Relaxed crystal structures

MnFe2Rh3 (P-3m1), relaxed in r2SCAN:
{"group": "P-3m1", "cell": {"a": 4.261, "c": 5.225}, "sites": [["Mn", "1a", 0, 0, 0], ["Fe", "2d", "1/3", "2/3", 0.6712], ["Rh", "1b", 0, 0, 0.5], ["Rh", "2d", "1/3", "2/3", 0.1737]]}
